Relaxed crystal structures

ScVO4 (C2/m), relaxed in r2SCAN:
{"group": "C2/m", "cell": {"a": 10.182, "b": 9.293, "c": 6.974, "beta": 105.62}, "sites": [["Sc", "4g", 0, 0.6899, 0], ["Sc", "4i", 0.2899, 0, 0.6295], ["V", "4h", 0, 0.7507, 0.5], ["V", "4i", 0.2291, 0, 0.0953], ["O", "8j", 0.5459, 0.1549, 0.3087], ["O", "4i", 0.3582, 0, 0.9604], ["O", "8j", 0.6389, 0.3488, 0.0295], ["O", "4i", 0.2971, 0, 0.344], ["O", "8j", 0.636, 0.3512, 0.6052]]}

ScVO4 (P2/c), relaxed in r2SCAN:
{"group": "P2/c", "cell": {"a": 4.75, "b": 5.249, "c": 4.947, "beta": 96.97}, "sites": [["Sc", "2f", 0.5, 0.7472, 0.25], ["V", "2e", 0, 0.1971, 0.25], ["O", "4g", 0.2346, 0.9215, 0.5021], ["O", "4g", 0.2488, 0.4028, 0.4019]]}

ScNbO4 (C2/m), relaxed in r2SCAN:
{"group": "C2/m", "cell": {"a": 12.871, "b": 3.901, "c": 6.855, "beta": 107.11}, "sites": [["Sc", "4i", 0.1982, 0, 0.3022], ["Nb", "4i", 0.1015, 0, 0.7195], ["O", "4i", 0.1358, 0, 0.9945], ["O", "4i", 0.25, 0, 0.6445], ["O", "4i", 0.0517, 0, 0.3658], ["O", "4i", 0.3698, 0, 0.3013]]}

ScVO4 (P-1), relaxed in r2SCAN:
{"group": "P-1", "cell": {"a": 6.868, "b": 8.401, "c": 9.548, "alpha": 97.14, "beta": 105.66, "gamma": 101.95}, "sites": [["Sc", "2i", 0.7583, 0.69, 0.4139], ["Sc", "2i", 0.4709, 0.8957, 0.2131], ["Sc", "2i", 0.9769, 0.3032, 0.0176], ["V", "2i", 0.0073, 0.9954, 0.2574], ["V", "2i", 0.2027, 0.6019, 0.3393], ["V", "2i", 0.5259, 0.2994, 0.1296], ["O", "2i", 0.65, 0.4799, 0.2476], ["O", "2i", 0.2476, 0.4406, 0.416], ["O", "2i", 0.0635, 0.6979, 0.4242], ["O", "2i", 0.1585, 0.0957, 0.4237], ["O", "2i", 0.4484, 0.7334, 0.3572], ["O", "2i", 0.7734, 0.8702, 0.2689], ["O", "2i", 0.5282, 0.1387, 0.2218], ["O", "2i", 0.1485, 0.8764, 0.1787], ["O", "2i", 0.357, 0.7385, 0.0129], ["O", "2i", 0.277, 0.2977, 0.0442], ["O", "2i", 0.9487, 0.1337, 0.1527], ["O", "2i", 0.0633, 0.5356, 0.1496]]}

ScVO4 (I41/a), relaxed in HSE06:
{"group": "I4_1/a", "origin": 2, "cell": {"a": 4.837, "c": 10.646}, "sites": [["Sc", "4b", 0, 0.25, 0.625], ["V", "4a", 0, 0.25, 0.125], ["O", "16f", 0.1599, 0.9895, 0.2063]]}

ScTaO4 (C2/m), relaxed in r2SCAN:
{"group": "C2/m", "cell": {"a": 12.885, "b": 3.9, "c": 6.832, "beta": 107.19}, "sites": [["Sc", "4i", 0.1966, 0, 0.2981], ["Ta", "4i", 0.1023, 0, 0.7149], ["O", "4i", 0.1355, 0, 0.9934], ["O", "4i", 0.2499, 0, 0.6464], ["O", "4i", 0.0525, 0, 0.3689], ["O", "4i", 0.3707, 0, 0.3031]]}
